Relaxed crystal structures

HfV3O9 (Cc), relaxed in r2SCAN+U:
{"group": "Cc", "cell": {"a": 10.124, "b": 8.725, "c": 10.301, "beta": 128.68}, "sites": [["Hf", "4a", 0, 0.0989, 0], ["V", "4a", 0.0426, 0.733, 0.0486], ["V", "4a", 0.7279, 0.9175, 0.0485], ["V", "4a", 0.2765, 0.9212, 0.9526], ["O", "4a", 0.2089, 0.7394, 0.2354], ["O", "4a", 0.1074, 0.9113, -0.0352], ["O", "4a", 0.8992, 0.9104, 0.0406], ["O", "4a", 0.1072, 0.2591, -0.049], ["O", "4a", 0.8957, 0.2619, 0.0505], ["O", "4a", 0.108, 0.5769, -0.0393], ["O", "4a", 0.8975, 0.5789, 0.0419], ["O", "4a", 0.8039, 0.9108, 0.2478], ["O", "4a", 0.1984, 0.9128, 0.7526]]}
